Relaxed structures from a DFT study of interstitial Cu in Ge4Se3S (P-1)

They can include metastable forms and reference structures, such as a clean host or a free molecule. Learned potentials proposed many of the starting structures, and made any amorphous part.

A periodic cell (CuGe32S8Se24, charge +1), relaxed in r2SCAN+rVV10:
65
Lattice="-11.7588 0.0165 -0.0215 3.5389 -2.9523 -10.8487 -3.7098 -11.5476 0.0072" pbc="T T T"
Cu 0.405 -8.9 -10.365
Ge -11.726 -13.49 -9.555
Ge -5.863 -13.43 -9.568
Ge -6.963 -7.639 -9.598
Ge -4.552 -4.776 -9.483
Ge -3.38 -10.587 -9.421
Ge -1.22 -7.56 -9.368
Ge 1.374 -4.858 -9.385
Ge -9.191 -10.653 -9.323
Se -2.467 -13.865 -9.215
Se -8.364 -13.792 -9.234
Se -5.9 -10.906 -9.228
Se -3.612 -8.037 -9.184
Se -7.074 -5.121 -9.246
Se -1.188 -5.12 -9.167
Se 0.021 -10.96 -9.088
Se -9.423 -8.097 -9.089
Se -6.562 -7.975 -7.067
S -4.143 -5.103 -7.085
S -8.783 -10.965 -6.979
S -2.971 -10.953 -7.04
S -9.96 -5.128 -7.027
Se -7.581 -2.218 -7.05
Se -1.733 -2.194 -7.046
Se -0.676 -7.985 -6.896
Ge -6.406 -10.525 -6.712
Ge -4.103 -7.493 -6.659
Ge -7.555 -4.747 -6.73
Ge -1.777 -4.699 -6.67
Ge -5.049 -1.838 -6.716
Ge 0.799 -1.823 -6.711
Ge -12.381 -10.538 -6.606
Ge -9.893 -7.505 -6.544
Ge -1.911 -7.074 -4.48
Ge -6.841 -12.662 -4.166
Ge -7.954 -6.914 -4.154
Ge -5.501 -3.914 -4.152
Ge -4.343 -9.754 -4.144
Ge -10.21 -9.75 -4.127
Ge -11.324 -3.948 -4.141
Ge -8.993 -1.152 -4.149
Se -11.242 -6.503 -3.869
Se -5.444 -6.478 -3.943
S -3.105 -3.524 -3.899
Se -10.182 -12.291 -3.837
Se -4.312 -12.284 -3.839
S -1.934 -9.419 -3.849
S -7.838 -9.324 -3.808
S -8.938 -3.561 -3.806
Se -2.542 -6.386 -1.796
Se -4.856 -9.341 -1.657
Se -11.882 -3.58 -1.659
Se -9.434 -0.661 -1.657
Se -3.537 -0.666 -1.659
Se -10.744 -9.358 -1.649
Se -8.371 -6.448 -1.646
Se -5.962 -3.599 -1.626
Ge -13.272 -9.668 -1.47
Ge -2.668 -3.862 -1.527
Ge -7.374 -9.683 -1.435
Ge -5.028 -6.804 -1.446
Ge -8.495 -3.915 -1.43
Ge -10.867 -6.84 -1.34
Ge -6.03 -1.055 -1.34
Ge -0.177 -1.064 -1.343

A periodic cell (CuGe32S8Se24, charge +3), relaxed in r2SCAN+rVV10:
65
Lattice="-11.7588 0.0165 -0.0215 3.5389 -2.9523 -10.8487 -3.7098 -11.5476 0.0072" pbc="T T T"
Ge -9.572 -10.221 -10.327
Ge -0.324 -13.29 -10.238
Ge -6.961 -7.616 -9.555
Ge -5.879 -13.408 -9.409
Ge -1.122 -7.652 -9.441
Ge 1.351 -4.806 -9.412
Ge -4.525 -4.75 -9.398
Se -0.187 -10.855 -9.28
Ge -3.485 -10.562 -9.333
Se -9.481 -7.931 -9.31
Se -2.587 -13.804 -9.226
Se -6.005 -10.92 -9.161
Se -7.017 -5.086 -9.25
Se -8.321 -13.818 -9.051
Se -3.611 -8.034 -9.135
Se -1.17 -5.143 -9.127
Cu -10.082 -12.227 -8.619
S -9.915 -5.162 -7.058
Se -7.601 -2.188 -7.06
S -8.913 -10.953 -7
S -3.006 -10.931 -6.96
Se -6.588 -7.97 -7.035
S -4.103 -5.152 -7.033
Se -0.65 -7.997 -6.935
Se -1.693 -2.215 -6.948
Ge -7.529 -4.718 -6.753
Ge -2.855 -13.36 -6.666
Ge -12.379 -10.526 -6.691
Ge -6.569 -10.549 -6.662
Ge -9.859 -7.585 -6.743
Ge -4.086 -7.551 -6.663
Ge -1.72 -4.755 -6.644
Ge -5.239 -1.681 -6.197
Ge -4.254 -9.839 -4.254
Ge -1.901 -7.048 -4.313
Ge -10.188 -9.744 -4.154
Ge -11.259 -3.976 -4.16
Ge -7.908 -6.924 -4.127
Ge -5.432 -3.979 -4.069
Ge -8.963 -1.186 -4.144
Ge -3.083 -1.199 -4.087
S -1.878 -9.447 -3.857
Se -11.205 -6.54 -3.851
Se -10.156 -12.293 -3.796
Se -4.271 -12.336 -3.807
S -7.819 -9.349 -3.781
Se -5.388 -6.522 -3.798
S -8.874 -3.593 -3.794
S -3.041 -3.605 -3.741
Se -4.926 -9.334 -1.659
Se -2.521 -6.44 -1.663
Se -11.804 -3.598 -1.654
Se -10.723 -9.388 -1.631
Se -8.339 -6.467 -1.597
Se -5.946 -3.608 -1.574
Se -9.357 -0.716 -1.626
Se -3.515 -0.693 -1.599
Ge -13.214 -9.753 -1.508
Ge -7.454 -9.711 -1.411
Ge -10.808 -6.876 -1.361
Ge -8.476 -3.915 -1.415
Ge -2.579 -3.873 -1.373
Ge -5.041 -6.795 -1.301
Ge -5.992 -1.089 -1.26
Ge -0.086 -1.112 -1.318

A periodic cell (CuGe32S8Se24, charge +2, atomic moments summing to 0.7 μB), relaxed in r2SCAN+rVV10:
65
Lattice="-11.7588 0.0165 -0.0215 3.5389 -2.9523 -10.8487 -3.7098 -11.5476 0.0072" pbc="T T T"
Ge -9.555 -10.226 -10.315
Ge -0.29 -13.291 -10.189
Ge -1.119 -7.656 -9.467
Ge -6.957 -7.611 -9.544
Ge -5.885 -13.417 -9.432
Ge -3.489 -10.579 -9.358
Ge 1.359 -4.815 -9.418
Ge -4.53 -4.744 -9.406
Se -0.186 -10.845 -9.289
Se -9.474 -7.937 -9.29
Se -2.569 -13.817 -9.226
Se -6.01 -10.918 -9.163
Se -3.605 -8.046 -9.159
Se -7.026 -5.081 -9.23
Se -1.164 -5.148 -9.151
Se -8.337 -13.807 -9.059
Cu -10.068 -12.176 -8.569
S -9.917 -5.152 -7.062
S -3.002 -10.937 -6.979
Se -6.571 -7.977 -7.024
Se -0.646 -7.994 -6.952
S -4.091 -5.156 -7.033
Se -7.616 -2.171 -7.026
Se -1.695 -2.231 -6.958
S -8.903 -10.931 -6.949
Ge -6.547 -10.547 -6.668
Ge -0.621 -10.54 -6.678
Ge -9.855 -7.574 -6.728
Ge -4.07 -7.554 -6.689
Ge -1.711 -4.765 -6.67
Ge -7.529 -4.705 -6.734
Ge 0.848 -1.818 -6.684
Ge -5.235 -1.676 -6.195
Ge -1.908 -7.055 -4.341
Ge -4.279 -9.834 -4.25
Ge -10.19 -9.749 -4.167
Ge -11.272 -3.978 -4.156
Ge -8.964 -1.197 -4.17
Ge -7.902 -6.93 -4.128
Ge -5.429 -3.98 -4.067
Ge -3.086 -1.196 -4.094
Se -11.217 -6.538 -3.852
Se -10.164 -12.292 -3.787
Se -4.277 -12.332 -3.808
S -1.9 -9.445 -3.848
S -7.824 -9.348 -3.778
Se -5.387 -6.518 -3.791
S -8.891 -3.597 -3.787
S -3.041 -3.597 -3.738
Se -4.914 -9.343 -1.659
Se -2.514 -6.441 -1.676
Se -10.727 -9.389 -1.644
Se -8.344 -6.464 -1.602
Se -11.813 -3.606 -1.65
Se -5.948 -3.608 -1.577
Se -9.375 -0.716 -1.644
Se -3.521 -0.692 -1.604
Ge -13.22 -9.754 -1.501
Ge -7.445 -9.709 -1.401
Ge -10.813 -6.88 -1.36
Ge -8.48 -3.914 -1.398
Ge -2.584 -3.883 -1.37
Ge -5.024 -6.806 -1.292
Ge -0.099 -1.115 -1.314
Ge -5.998 -1.087 -1.238

A periodic cell (CuGe32S8Se24, charge +1), relaxed in r2SCAN+rVV10:
65
Lattice="-11.7588 0.0165 -0.0215 3.5389 -2.9523 -10.8487 -3.7098 -11.5476 0.0072" pbc="T T T"
Ge -11.787 -13.404 -9.639
Ge -5.904 -13.416 -9.589
Ge -9.317 -10.564 -9.46
Ge -3.458 -10.564 -9.488
Ge -6.951 -7.71 -9.55
Ge -1.058 -7.68 -9.522
Ge -4.468 -4.79 -9.47
Ge 1.329 -4.778 -9.529
Se -2.537 -13.789 -9.305
Se -6.981 -5.176 -9.317
Se -8.374 -13.806 -9.206
Se -5.969 -10.901 -9.237
Se -0.081 -10.916 -9.214
Se -9.454 -8.038 -9.192
Se -3.568 -8.038 -9.226
Se -1.157 -5.152 -9.207
S -9.843 -5.159 -7.161
S -8.864 -10.919 -7.065
S -2.997 -10.945 -7.081
S -4.053 -5.151 -7.075
Se -7.561 -2.277 -7.127
Se -1.759 -2.215 -7.055
Se -6.523 -7.989 -7.028
Se -0.649 -8.029 -7.004
Ge -3.034 -13.295 -6.876
Ge -7.395 -4.852 -6.852
Ge -8.767 -13.313 -6.692
Ge -12.348 -10.561 -6.746
Ge -6.478 -10.534 -6.734
Ge -9.894 -7.596 -6.685
Ge -4.008 -7.565 -6.705
Ge -1.674 -4.771 -6.717
Cu -9.525 -3.228 -5.944
Ge -7.895 -6.936 -4.158
Ge -3.112 -1.181 -4.156
Ge -10.237 -9.73 -4.13
Ge -4.329 -9.749 -4.136
Ge -2.028 -6.928 -4.113
Ge -5.445 -3.992 -4.143
Ge -12.8 -12.555 -4.014
Ge 0.287 -3.909 -3.993
Se -10.237 -12.267 -3.842
Se -4.292 -12.31 -3.845
S -7.849 -9.344 -3.809
S -1.959 -9.342 -3.756
Se -5.377 -6.531 -3.847
Se -11.281 -6.449 -3.843
S -3.067 -3.586 -3.787
S -9.08 -3.43 -3.708
Se -4.877 -9.374 -1.651
Se -3.557 -0.7 -1.665
Se -10.762 -9.33 -1.641
Se -8.328 -6.476 -1.648
Se -2.466 -6.451 -1.61
Se -5.95 -3.603 -1.647
Se -11.913 -3.541 -1.537
Se -9.464 -0.612 -1.541
Ge -7.401 -9.708 -1.435
Ge -13.286 -9.626 -1.384
Ge -2.666 -3.924 -1.377
Ge -6.054 -1.066 -1.358
Ge -10.84 -6.809 -1.346
Ge -4.957 -6.847 -1.331
Ge -8.407 -3.995 -1.277
Ge -0.222 -1.012 -1.316

A periodic cell (CuGe32S8Se24, charge +1), relaxed in r2SCAN+rVV10:
65
Lattice="-11.7588 0.0165 -0.0215 3.5389 -2.9523 -10.8487 -3.7098 -11.5476 0.0072" pbc="T T T"
Ge -11.769 -13.42 -9.606
Ge -9.373 -10.531 -9.591
Ge -6.972 -7.674 -9.564
Ge -1.124 -7.658 -9.6
Ge -5.834 -13.421 -9.537
Ge -3.475 -10.548 -9.481
Ge -4.519 -4.84 -9.46
Ge 1.383 -4.8 -9.453
Se -8.324 -13.852 -9.3
Se -0.134 -10.892 -9.328
Se -2.48 -13.821 -9.194
Se -5.97 -10.904 -9.182
Se -9.475 -8.029 -9.247
Se -3.61 -8.028 -9.225
Se -7.039 -5.15 -9.226
Se -1.163 -5.128 -9.25
S -8.839 -11.009 -7.186
S -2.979 -10.916 -7.074
Se -0.679 -7.964 -7.064
S -9.942 -5.173 -7.084
S -4.081 -5.136 -7.069
Se -7.54 -2.235 -7.1
Se -6.554 -7.983 -7.032
Se -1.714 -2.206 -7.026
Ge -0.681 -10.431 -6.912
Ge -4.978 -1.909 -6.835
Ge -2.895 -13.344 -6.683
Ge -6.476 -10.512 -6.683
Ge -9.892 -7.578 -6.738
Ge -4.037 -7.559 -6.699
Ge -7.559 -4.805 -6.732
Ge -1.706 -4.74 -6.715
Cu -10.682 -11.585 -5.944
Ge -4.345 -9.752 -4.152
Ge -7.94 -6.931 -4.133
Ge -2.034 -6.937 -4.137
Ge -5.428 -3.955 -4.142
Ge -11.306 -3.938 -4.118
Ge -3.132 -1.18 -4.145
Ge -10.29 -9.672 -4.036
Ge -9.041 -1.12 -4.045
Se -5.415 -6.505 -3.859
Se -4.321 -12.291 -3.837
S -1.959 -9.358 -3.809
S -7.885 -9.348 -3.802
Se -11.284 -6.488 -3.838
S -3.035 -3.592 -3.818
S -8.928 -3.546 -3.779
Se -10.249 -12.234 -3.665
Se -4.901 -9.363 -1.674
Se -10.799 -9.31 -1.565
Se -8.355 -6.455 -1.629
Se -2.475 -6.468 -1.645
Se -11.854 -3.56 -1.64
Se -5.938 -3.639 -1.629
Se -3.488 -0.707 -1.621
Se -9.46 -0.649 -1.572
Ge -13.325 -9.656 -1.435
Ge -7.412 -9.712 -1.437
Ge -4.982 -6.836 -1.352
Ge -8.475 -3.922 -1.411
Ge -2.609 -3.931 -1.436
Ge -10.862 -6.787 -1.32
Ge -0.199 -1.044 -1.315
Ge -5.888 -1.187 -1.022

A periodic cell (CuGe72S18Se54, charge +1), relaxed in r2SCAN+rVV10:
145
Lattice="7.2487 8.5952 -10.8559 7.1351 8.7137 10.8612 10.3895 -8.62 10.8881" pbc="T T T"
S 5.492 6.393 -7.02
Se 7.835 9.317 -6.986
Ge 7.876 6.769 -6.684
Ge 10.378 9.67 -6.685
Ge 7.546 4.631 -4.091
Ge 13.393 4.63 -4.11
Ge 10.011 7.595 -4.085
Ge 12.342 10.399 -4.084
Se 4.263 5.038 -3.868
Se 10.067 5.043 -3.811
S 12.401 7.975 -3.767
Se 4.699 2.169 -1.611
Se 10.58 2.169 -1.592
Se 7.091 5.079 -1.598
Se 12.992 5.071 -1.601
Se 9.475 7.945 -1.596
Se 11.907 10.846 -1.595
Ge 8.051 1.848 -1.391
Ge 13.945 1.847 -1.399
Ge 2.168 1.873 -1.449
Ge 6.944 7.621 -1.408
Ge 12.844 7.609 -1.402
Ge 11.76 13.391 -1.393
Ge 4.575 4.702 -1.349
Ge 10.486 4.704 -1.31
Ge 9.395 10.479 -1.315
Ge 17.826 0.972 1.39
Ge 6.06 1.052 1.37
Ge 11.935 1.056 1.377
Ge 10.828 6.852 1.37
Ge 15.609 12.609 1.373
Ge 8.498 3.926 1.46
Ge 14.397 3.888 1.483
Ge 13.257 9.7 1.473
Ge 16.615 6.912 1.565
Se 3.549 0.679 1.665
Se 9.422 0.702 1.665
Se 15.312 0.662 1.681
Se 5.971 3.589 1.672
Se 11.871 3.592 1.674
Se 14.197 6.45 1.686
Se 8.33 6.469 1.665
Se 10.735 9.381 1.684
Se 16.628 9.372 1.701
Se 13.105 12.238 1.674
Se 15.533 15.136 1.679
Se 17.809 3.527 1.784
S 4.112 -2.226 3.827
S 9.97 -2.195 3.829
S 8.938 3.57 3.829
S 7.828 9.333 3.832
Se 6.451 0.721 3.875
Se 12.338 0.722 3.887
S 3.115 3.509 3.92
S 14.815 3.54 3.859
Se 5.376 6.487 3.867
Se 11.235 6.497 3.879
S 13.696 9.341 3.851
Se 10.178 12.246 3.922
Se 16.03 12.269 3.882
Se 17.092 6.504 3.989
Ge 6.498 -1.836 4.161
Ge 12.347 -1.812 4.183
Ge 8.981 1.143 4.156
Ge 14.871 1.107 4.176
Ge 5.501 3.929 4.18
Ge 11.32 3.945 4.17
Ge 7.89 6.91 4.164
Ge 13.741 6.922 4.204
Ge 10.211 9.671 4.184
Ge 16.072 9.733 4.213
Ge 12.723 12.687 4.179
Ge 18.562 12.66 4.165
Ge 17.171 3.94 4.271
Ge 19.63 6.912 4.281
Ge 12.226 -4.135 6.407
Ge 8.607 -0.97 6.742
Ge 14.531 -1.018 6.777
Ge 10.954 1.844 6.752
Ge 16.848 1.798 6.806
Ge 7.568 4.771 6.773
Ge 13.445 4.754 6.782
Ge 19.325 4.751 6.816
Ge 9.889 7.575 6.775
Ge 15.759 7.574 6.812
Ge 21.64 7.558 6.813
Ge 12.371 10.531 6.767
Ge 18.244 10.537 6.784
Se 8.661 -3.537 6.953
S 10.999 -0.578 7.004
Se 7.62 2.213 7.042
Se 13.496 2.203 7.046
Se 12.417 7.98 7.048
S 16.913 -0.627 7.11
Se 19.374 2.198 7.074
S 15.829 5.143 7.119
S 21.71 5.136 7.128
S 9.951 5.152 7.101
Se 18.29 7.983 7.07
S 14.752 10.917 7.096
S 20.628 10.913 7.096
Se 11.57 -3.482 9.081
Se 9.226 -6.414 9.249
Se 8.127 -0.669 9.254
Se 13.975 -0.684 9.259
Se 10.536 2.244 9.261
Se 16.408 2.233 9.29
Se 7.036 5.127 9.263
Se 12.914 5.102 9.268
Se 18.79 5.106 9.298
Se 9.444 8.034 9.264
Se 15.332 8.014 9.297
Se 21.215 8.013 9.295
Ge 9.063 -3.87 9.441
Ge 11.428 -0.948 9.367
Ge 8.031 1.869 9.541
Ge 13.896 1.852 9.547
Ge 10.386 4.783 9.469
Ge 16.259 4.778 9.49
Ge 6.936 7.665 9.53
Ge 12.819 7.637 9.556
Ge 18.706 7.645 9.572
Cu 10.945 -3.002 11.349
Ge 15.417 -1.784 12.245
Ge 14.261 3.994 12.232
Ge 11.936 1.056 12.346
Ge 17.793 1.086 12.347
Ge 20.115 4.011 12.281
Ge 10.816 6.846 12.319
Ge 16.685 6.87 12.315
Ge 22.577 6.826 12.355
Ge 13.126 -4.802 12.461
Se 15.265 0.743 12.547
Se 11.756 3.594 12.522
Se 14.159 6.528 12.531
Se 12.905 -2.233 12.639
Se 17.623 3.63 12.55
Se 20.043 6.53 12.57
S 12.351 0.717 14.722
Se 14.658 3.65 14.744
Ge 14.745 1.097 15.042
Ge 17.157 4.099 15.032
Ge 16.873 1.919 17.625
Se 16.917 -0.63 17.913
S 19.286 2.228 17.909

A periodic cell (CuGe32S8Se24, charge +1), relaxed in r2SCAN+rVV10:
65
Lattice="-11.7588 0.0165 -0.0215 3.5389 -2.9523 -10.8487 -3.7098 -11.5476 0.0072" pbc="T T T"
Cu -7.856 -11.799 -10.349
Ge -1.098 -7.649 -9.575
Ge -11.71 -13.446 -9.528
Ge -3.416 -10.567 -9.456
Ge -6.944 -7.706 -9.52
Ge 1.373 -4.797 -9.456
Ge -5.771 -13.52 -9.415
Ge -4.492 -4.878 -9.445
Ge -9.44 -10.477 -9.254
Se -2.451 -13.815 -9.206
Se -0.101 -10.919 -9.174
Se -9.474 -8.027 -9.21
Se -3.595 -8.04 -9.237
Se -7.016 -5.174 -9.229
Se -1.15 -5.125 -9.225
Se -8.302 -13.869 -9.103
Se -5.92 -10.951 -9.089
S -3.006 -10.917 -7.068
S -4.052 -5.173 -7.068
S -9.949 -5.122 -7.086
Se -6.535 -7.977 -7.007
Se -0.687 -7.967 -7.049
Se -7.602 -2.23 -7.026
S -8.916 -10.882 -6.927
Se -1.676 -2.258 -6.947
Ge -2.877 -13.342 -6.682
Ge -0.661 -10.485 -6.663
Ge -4 -7.574 -6.713
Ge -9.948 -7.505 -6.688
Ge -7.555 -4.775 -6.73
Ge -1.656 -4.808 -6.715
Ge -6.495 -10.479 -6.568
Ge -5.126 -1.794 -6.588
Ge -10.12 -9.838 -4.421
Ge -2.094 -6.893 -4.164
Ge 0.435 -3.93 -4.152
Ge -8.994 -1.141 -4.151
Ge -4.415 -9.73 -4.148
Ge -7.921 -6.92 -4.15
Ge -5.422 -3.96 -4.14
Ge -3.101 -1.173 -4.115
Se -10.165 -12.313 -3.858
S -2.033 -9.323 -3.893
Se -11.316 -6.458 -3.946
Se -4.307 -12.266 -3.823
S -7.815 -9.358 -3.843
Se -5.405 -6.499 -3.843
S -3.04 -3.586 -3.794
S -8.931 -3.55 -3.82
Se -10.85 -9.283 -1.807
Se -8.38 -6.457 -1.655
Se -11.834 -3.565 -1.671
Se -5.968 -3.574 -1.654
Se -9.412 -0.65 -1.658
Se -4.914 -9.354 -1.642
Se -2.464 -6.479 -1.634
Se -3.529 -0.686 -1.625
Ge -13.357 -9.653 -1.548
Ge -10.903 -6.754 -1.454
Ge -8.494 -3.916 -1.454
Ge -7.43 -9.704 -1.44
Ge -2.59 -3.935 -1.422
Ge -4.973 -6.829 -1.341
Ge -0.144 -1.058 -1.324
Ge -6.026 -1.048 -1.335

A periodic cell (CuGe32S8Se24, charge +1), relaxed in HSE06:
65
Lattice="-11.7588 0.0165 -0.0215 3.5389 -2.9523 -10.8487 -3.7098 -11.5476 0.0072" pbc="T T T"
Cu 0.392 -8.892 -10.356
Ge -5.867 -13.42 -9.554
Ge -6.953 -7.625 -9.585
Ge -11.73 -13.5 -9.55
Ge -4.554 -4.765 -9.475
Ge -3.391 -10.585 -9.422
Ge 1.372 -4.843 -9.392
Ge -9.191 -10.651 -9.318
Ge -1.244 -7.532 -9.341
Se -2.47 -13.856 -9.21
Se -8.364 -13.785 -9.227
Se -5.911 -10.897 -9.223
Se -3.627 -8.033 -9.183
Se -7.074 -5.108 -9.241
Se -1.192 -5.093 -9.17
Se 0.022 -10.977 -9.074
Se -9.403 -8.095 -9.078
S -2.975 -10.958 -7.051
Se -6.569 -7.976 -7.061
S -4.139 -5.105 -7.087
Se -7.598 -2.221 -7.05
S -8.781 -10.97 -6.985
S -9.954 -5.125 -7.041
Se -1.743 -2.19 -7.043
Se -0.679 -7.987 -6.9
Ge -2.919 -13.367 -6.706
Ge -6.411 -10.524 -6.717
Ge -4.108 -7.49 -6.67
Ge -7.558 -4.748 -6.732
Ge -1.778 -4.695 -6.683
Ge -5.064 -1.835 -6.717
Ge -12.389 -10.543 -6.621
Ge -9.899 -7.494 -6.564
Ge -1.899 -7.076 -4.453
Ge -6.837 -12.66 -4.163
Ge -10.207 -9.75 -4.114
Ge -4.336 -9.762 -4.134
Ge -7.945 -6.923 -4.146
Ge -11.314 -3.951 -4.139
Ge -5.494 -3.918 -4.144
Ge -8.984 -1.155 -4.14
Se -11.225 -6.505 -3.877
Se -5.441 -6.481 -3.948
S -3.103 -3.514 -3.896
Se -10.172 -12.289 -3.839
Se -4.304 -12.294 -3.842
S -1.933 -9.418 -3.843
S -7.84 -9.325 -3.796
S -8.936 -3.556 -3.802
Se -2.54 -6.395 -1.802
Se -4.853 -9.353 -1.659
Se -11.873 -3.584 -1.667
Se -9.434 -0.667 -1.656
Se -3.545 -0.677 -1.663
Se -10.743 -9.371 -1.642
Se -8.364 -6.449 -1.648
Se -5.962 -3.601 -1.634
Ge -13.269 -9.677 -1.473
Ge -5.027 -6.818 -1.464
Ge -2.659 -3.868 -1.543
Ge -7.373 -9.696 -1.435
Ge -10.855 -6.849 -1.357
Ge -8.491 -3.918 -1.44
Ge -0.173 -1.068 -1.352
Ge -6.036 -1.063 -1.35

A periodic cell (CuGe32S8Se24, net moment 1 μB), relaxed in HSE06:
65
Lattice="-11.7588 0.0165 -0.0215 3.5389 -2.9523 -10.8487 -3.7098 -11.5476 0.0072" pbc="T T T"
Cu 0.384 -8.895 -10.362
Ge -11.721 -13.508 -9.564
Ge -5.869 -13.416 -9.552
Ge -6.955 -7.631 -9.589
Ge -4.557 -4.768 -9.486
Ge -3.392 -10.573 -9.433
Ge -1.252 -7.527 -9.358
Ge 1.358 -4.838 -9.4
Ge -9.196 -10.653 -9.33
Se -2.468 -13.855 -9.212
Se -8.37 -13.783 -9.231
Se -5.914 -10.89 -9.223
Se -3.636 -8.022 -9.187
Se -7.078 -5.113 -9.243
Se -1.211 -5.087 -9.178
Se 0.02 -10.98 -9.083
Se -9.412 -8.091 -9.088
S -2.972 -10.944 -7.054
Se -6.562 -7.971 -7.055
S -4.148 -5.101 -7.084
S -8.785 -10.964 -6.985
S -9.966 -5.123 -7.04
Se -7.598 -2.225 -7.047
Se -1.749 -2.18 -7.031
Se -0.704 -7.983 -6.898
Ge -2.923 -13.355 -6.699
Ge -6.415 -10.524 -6.711
Ge -4.098 -7.491 -6.654
Ge -7.566 -4.755 -6.725
Ge -1.786 -4.701 -6.679
Ge -5.066 -1.833 -6.713
Ge -12.383 -10.537 -6.614
Ge -9.923 -7.5 -6.572
Ge -1.898 -7.058 -4.442
Ge -6.828 -12.662 -4.165
Ge -7.945 -6.927 -4.16
Ge -5.496 -3.923 -4.152
Ge -4.322 -9.76 -4.146
Ge -10.208 -9.746 -4.114
Ge -11.302 -3.952 -4.145
Ge -8.988 -1.156 -4.15
Se -4.294 -12.295 -3.853
Se -11.223 -6.509 -3.876
Se -5.439 -6.487 -3.946
S -3.103 -3.522 -3.9
Se -10.174 -12.29 -3.841
S -1.92 -9.417 -3.846
S -7.837 -9.332 -3.797
S -8.925 -3.566 -3.801
Se -2.532 -6.403 -1.808
Se -4.841 -9.358 -1.66
Se -11.868 -3.584 -1.667
Se -3.54 -0.683 -1.655
Se -10.737 -9.369 -1.632
Se -8.354 -6.456 -1.648
Se -5.954 -3.604 -1.628
Se -9.435 -0.667 -1.649
Ge -13.266 -9.677 -1.463
Ge -2.657 -3.876 -1.537
Ge -7.361 -9.698 -1.426
Ge -5.017 -6.822 -1.449
Ge -8.484 -3.924 -1.427
Ge -10.847 -6.845 -1.343
Ge -6.035 -1.066 -1.34
Ge -0.175 -1.064 -1.342

A periodic cell (CuGe32S8Se24, charge +3), relaxed in HSE06:
65
Lattice="-11.7588 0.0165 -0.0215 3.5389 -2.9523 -10.8487 -3.7098 -11.5476 0.0072" pbc="T T T"
Ge -9.582 -10.179 -10.34
Ge -0.357 -13.287 -10.238
Ge -6.959 -7.608 -9.556
Ge -5.861 -13.404 -9.394
Ge -1.129 -7.65 -9.433
Ge -4.524 -4.752 -9.406
Ge 1.339 -4.808 -9.411
Se -0.198 -10.85 -9.303
Ge -3.468 -10.562 -9.336
Se -9.48 -7.898 -9.326
Se -7.007 -5.09 -9.26
Se -2.615 -13.807 -9.245
Se -5.977 -10.924 -9.158
Se -3.615 -8.04 -9.141
Se -1.179 -5.14 -9.133
Se -8.286 -13.829 -9.02
Cu -10.063 -12.222 -8.632
S -9.908 -5.154 -7.071
S -4.096 -5.167 -7.055
Se -7.605 -2.191 -7.066
S -8.896 -10.957 -6.977
S -3.001 -10.941 -6.976
Se -6.589 -7.98 -7.04
Se -0.641 -8.003 -6.939
Se -1.69 -2.216 -6.941
Ge -7.525 -4.718 -6.76
Ge -2.858 -13.356 -6.685
Ge -6.567 -10.555 -6.661
Ge -0.622 -10.55 -6.704
Ge -9.854 -7.571 -6.75
Ge -4.093 -7.552 -6.67
Ge -1.721 -4.755 -6.659
Ge -5.255 -1.671 -6.185
Ge -1.896 -7.052 -4.3
Ge -4.259 -9.839 -4.223
Ge -10.189 -9.733 -4.152
Ge -7.893 -6.935 -4.112
Ge -11.26 -3.969 -4.143
Ge -5.423 -3.996 -4.056
Ge -8.969 -1.181 -4.143
Ge -3.073 -1.208 -4.076
S -1.884 -9.443 -3.856
Se -11.194 -6.536 -3.87
Se -10.161 -12.282 -3.789
Se -4.258 -12.343 -3.828
S -7.83 -9.346 -3.763
Se -5.376 -6.535 -3.776
S -8.88 -3.578 -3.786
S -3.04 -3.608 -3.728
Se -2.527 -6.428 -1.658
Se -10.727 -9.395 -1.635
Se -4.939 -9.338 -1.644
Se -8.341 -6.463 -1.592
Se -11.805 -3.602 -1.641
Se -5.948 -3.618 -1.573
Se -9.363 -0.712 -1.627
Se -3.525 -0.706 -1.59
Ge -13.221 -9.75 -1.518
Ge -7.47 -9.73 -1.398
Ge -10.803 -6.879 -1.387
Ge -8.478 -3.912 -1.413
Ge -2.58 -3.858 -1.358
Ge -5.041 -6.797 -1.269
Ge -5.998 -1.1 -1.27
Ge -0.091 -1.119 -1.337

A periodic cell (CuGe32S8Se24, charge +2, net moment 1 μB), relaxed in HSE06:
65
Lattice="-11.7588 0.0165 -0.0215 3.5389 -2.9523 -10.8487 -3.7098 -11.5476 0.0072" pbc="T T T"
Ge -9.565 -10.185 -10.324
Ge -0.32 -13.291 -10.173
Ge -6.956 -7.603 -9.535
Ge -1.123 -7.65 -9.458
Ge -5.876 -13.41 -9.43
Ge -3.483 -10.568 -9.361
Ge 1.351 -4.806 -9.419
Ge -4.533 -4.75 -9.413
Se -0.191 -10.846 -9.307
Se -9.478 -7.904 -9.304
Se -2.597 -13.81 -9.241
Se -5.996 -10.916 -9.162
Se -3.61 -8.038 -9.17
Se -7.021 -5.081 -9.235
Se -1.17 -5.14 -9.166
Se -8.306 -13.824 -9.042
Cu -10.045 -12.178 -8.573
S -4.088 -5.169 -7.055
S -9.919 -5.149 -7.074
S -3.004 -10.939 -6.994
Se -6.578 -7.979 -7.022
Se -0.649 -7.995 -6.951
Se -7.628 -2.174 -7.024
Se -1.697 -2.222 -6.959
S -8.886 -10.938 -6.922
Ge -2.872 -13.354 -6.692
Ge -6.542 -10.55 -6.67
Ge -0.629 -10.546 -6.712
Ge -9.863 -7.563 -6.737
Ge -4.075 -7.555 -6.7
Ge -1.713 -4.757 -6.695
Ge -7.535 -4.704 -6.741
Ge -5.244 -1.674 -6.192
Ge -1.904 -7.055 -4.319
Ge -10.179 -9.75 -4.162
Ge -4.279 -9.833 -4.207
Ge -8.962 -1.199 -4.17
Ge -7.889 -6.941 -4.117
Ge -11.27 -3.976 -4.144
Ge -5.421 -3.996 -4.054
Ge -3.075 -1.203 -4.079
Se -11.205 -6.538 -3.869
Se -10.161 -12.293 -3.781
Se -4.263 -12.339 -3.823
S -1.9 -9.438 -3.849
S -7.823 -9.349 -3.762
Se -5.372 -6.535 -3.775
S -8.893 -3.589 -3.781
S -3.038 -3.601 -3.728
Se -2.519 -6.432 -1.666
Se -10.73 -9.398 -1.647
Se -4.921 -9.352 -1.635
Se -8.344 -6.466 -1.599
Se -11.813 -3.604 -1.645
Se -5.95 -3.62 -1.574
Se -9.374 -0.717 -1.647
Se -3.524 -0.703 -1.594
Ge -13.223 -9.756 -1.511
Ge -7.456 -9.726 -1.39
Ge -10.806 -6.884 -1.383
Ge -8.482 -3.918 -1.4
Ge -2.583 -3.87 -1.36
Ge -5.027 -6.812 -1.269
Ge -5.999 -1.1 -1.253
Ge -0.099 -1.117 -1.334
